Relaxed structures from a DFT study of the reaction H2O(g) → OH* + H* (dissociative adsorption; OH goes to the In rest atom and H to the In adatom) at an adatom and the nearest rest atom (bare In and bare In) on clean InN(0001)-2×2 with In adatoms

They can include metastable forms and reference structures, such as a clean host or a free molecule. Learned potentials proposed many of the starting structures, and made any amorphous part.

A slab (B3F9H11In51N48O), relaxed in r2SCAN+rVV10 with the first 45 atoms held:
123
Lattice="12.2549 0 0 -6.1275 10.6131 0 0 0 30" pbc="T T F"
F 3.507 1.156 6
F 9.5 2.459 6
F -0.753 3.46 6
F -2.62 4.693 6
F 3.373 5.997 6
F 5.375 6.998 6
F 3.507 8.231 6
F -2.754 9.535 6
F -0.753 10.536 6
B 4.085 0 6.457
B -2.042 3.538 6.457
B 4.085 7.075 6.457
H 10.213 0 6.987
H 1.021 1.769 6.987
H 7.149 1.769 6.987
H 4.085 3.538 6.987
H 1.021 5.307 6.987
H 7.149 5.307 6.987
H -2.043 7.075 6.987
H -5.106 8.844 6.987
H 1.021 8.844 6.987
N 4.085 0 7.997
N 10.213 0 7.997
N 1.021 1.769 7.997
N 7.149 1.769 7.997
N -2.042 3.538 7.997
N 4.085 3.538 7.997
N 1.021 5.307 7.997
N 7.149 5.307 7.997
N -2.043 7.075 7.997
N 4.085 7.075 7.997
N -5.106 8.844 7.997
N 1.021 8.844 7.997
In 2.042 0 8.685
In 8.17 0 8.685
In -1.021 1.769 8.685
In 5.106 1.769 8.685
In 2.042 3.538 8.685
In 8.17 3.538 8.685
In -1.021 5.307 8.685
In 5.106 5.307 8.685
In -4.085 7.075 8.685
In 2.042 7.075 8.685
In -1.021 8.844 8.685
In 5.106 8.844 8.685
N 2.03 0.006 10.843
N -1.01 1.762 10.843
N 5.11 1.779 10.84
N 2.039 3.533 10.833
N 8.158 3.544 10.847
N -1.015 5.314 10.841
N 5.118 5.299 10.847
N 2.03 7.081 10.847
N 8.167 7.069 10.836
N -1.008 8.837 10.846
N 5.111 8.854 10.84
N 2.04 10.608 10.836
In 4.084 0.001 11.518
In 10.215 0.004 11.548
In 7.148 1.77 11.544
In -2.041 3.536 11.522
In 4.082 3.539 11.548
In 1.022 5.306 11.549
In -2.041 7.075 11.543
In 4.086 7.077 11.518
In -5.105 8.846 11.545
In 1.021 1.77 11.579
In 7.149 5.306 11.585
In 1.023 8.844 11.584
N 4.083 0.001 13.674
N 10.214 0.006 13.696
N 1.022 1.773 13.746
N 7.146 1.767 13.694
N -2.039 3.533 13.679
N 4.076 3.539 13.697
N 1.024 5.301 13.699
N -2.043 7.074 13.693
N 4.087 7.079 13.677
N -5.104 8.845 13.693
N 7.149 5.307 13.764
N 1.025 8.848 13.764
In 8.19 0.032 14.415
In 5.101 1.767 14.4
In 11.215 1.772 14.422
In 8.191 3.507 14.402
In 2.051 3.555 14.434
In -1.023 5.301 14.402
In 5.07 5.309 14.402
In 2.063 7.046 14.402
In -4.068 7.106 14.411
In -1.055 8.849 14.398
In 5.106 8.846 14.399
In -4.071 10.597 14.407
N 5.099 1.771 16.504
N -1.024 5.307 16.506
N 5.108 8.85 16.503
N 8.188 0.039 16.599
N 11.204 1.772 16.592
N 8.183 3.501 16.584
N 2.054 3.568 16.606
N 5.067 5.314 16.586
N -4.063 7.103 16.596
N 2.071 7.05 16.586
N -1.054 8.847 16.582
N -4.068 10.59 16.57
In 7.147 5.303 16.966
In 1.025 8.848 16.967
In 1.019 1.773 17.086
In 4.08 0.002 17.396
In 10.218 0.005 17.416
In 7.136 1.773 17.424
In 4.085 3.542 17.409
In 10.208 3.533 17.416
In 1.019 5.318 17.402
In -2.032 7.077 17.417
In 4.092 7.084 17.428
In -5.105 8.853 17.382
O 1.179 1.495 19.351
In 5.106 1.766 19.374
In -1.022 5.275 19.379
In 5.11 8.833 19.374
H 0.769 0.63 19.55
H 2.132 1.385 19.545

A slab (B3F9H11In51N48O), relaxed in r2SCAN+rVV10 with the first 45 atoms held:
123
Lattice="12.2549 0 0 -6.1275 10.6131 0 0 0 30" pbc="T T F"
F 3.507 1.156 6
F 9.5 2.459 6
F -0.753 3.46 6
F -2.62 4.693 6
F 3.373 5.997 6
F 5.375 6.998 6
F 3.507 8.231 6
F -2.754 9.535 6
F -0.753 10.536 6
B 4.085 0 6.457
B -2.042 3.538 6.457
B 4.085 7.075 6.457
H 10.213 0 6.987
H 1.021 1.769 6.987
H 7.149 1.769 6.987
H 4.085 3.538 6.987
H 1.021 5.307 6.987
H 7.149 5.307 6.987
H -2.043 7.075 6.987
H -5.106 8.844 6.987
H 1.021 8.844 6.987
N 4.085 0 7.997
N 10.213 0 7.997
N 1.021 1.769 7.997
N 7.149 1.769 7.997
N -2.042 3.538 7.997
N 4.085 3.538 7.997
N 1.021 5.307 7.997
N 7.149 5.307 7.997
N -2.043 7.075 7.997
N 4.085 7.075 7.997
N -5.106 8.844 7.997
N 1.021 8.844 7.997
In 2.042 0 8.685
In 8.17 0 8.685
In -1.021 1.769 8.685
In 5.106 1.769 8.685
In 2.042 3.538 8.685
In 8.17 3.538 8.685
In -1.021 5.307 8.685
In 5.106 5.307 8.685
In -4.085 7.075 8.685
In 2.042 7.075 8.685
In -1.021 8.844 8.685
In 5.106 8.844 8.685
N 2.031 0.007 10.842
N -1.008 1.762 10.843
N 5.116 1.777 10.849
N 2.04 3.532 10.832
N -1.015 5.317 10.838
N 5.118 5.301 10.846
N 2.033 7.081 10.846
N 8.17 7.071 10.836
N -1.01 8.835 10.846
N 5.112 8.851 10.838
N 2.034 10.612 10.848
N 8.152 3.54 10.859
In 10.219 0 11.534
In -2.037 3.539 11.508
In 4.084 3.542 11.541
In 1.023 5.306 11.542
In -2.04 7.075 11.547
In 4.087 7.077 11.521
In -5.105 8.847 11.541
In -2.044 10.61 11.514
In 1.023 1.769 11.578
In 7.144 1.77 11.578
In 7.145 5.314 11.579
In 1.017 8.837 11.579
N 1.02 1.77 13.749
N -2.026 3.545 13.668
N 4.076 3.545 13.692
N 1.025 5.302 13.689
N -2.036 7.075 13.699
N 4.093 7.076 13.682
N -5.103 8.845 13.688
N -2.05 10.605 13.674
N 4.098 10.607 13.686
N 7.14 1.767 13.773
N 7.143 5.327 13.767
N 1.016 8.826 13.767
In 5.041 1.765 14.401
In 11.204 1.772 14.404
In 2.048 3.56 14.419
In 8.214 3.556 14.358
In -1.01 5.308 14.411
In 5.066 5.307 14.418
In 2.071 7.031 14.401
In -4.06 7.12 14.41
In -1.061 8.849 14.418
In 5.117 8.838 14.411
In -4.077 10.59 14.409
In 2.083 10.595 14.367
N -1.008 5.297 16.518
N 5.118 8.853 16.518
N 5.048 1.768 16.58
N 11.185 1.77 16.569
N 8.206 3.547 16.593
N 2.076 3.559 16.583
N 5.07 5.306 16.611
N 2.081 7.025 16.588
N -4.049 7.124 16.594
N -1.057 8.846 16.611
N -4.051 10.589 16.576
N 2.074 10.603 16.6
In 7.114 1.77 16.894
In 1.018 1.766 16.996
In 7.147 5.349 16.969
In 1.019 8.798 16.97
In 10.242 0.005 17.447
In 1.035 5.283 17.411
In -2.031 7.054 17.431
In 4.096 7.097 17.432
In -5.094 8.868 17.414
In -2.011 3.534 17.453
In 4.082 3.568 17.493
In -2.047 10.583 17.494
O 0.921 1.762 19.344
In -0.984 5.336 19.407
In 5.135 8.822 19.405
H 0.389 0.974 19.578
H 0.378 2.542 19.58
In 3.797 1.767 19.826
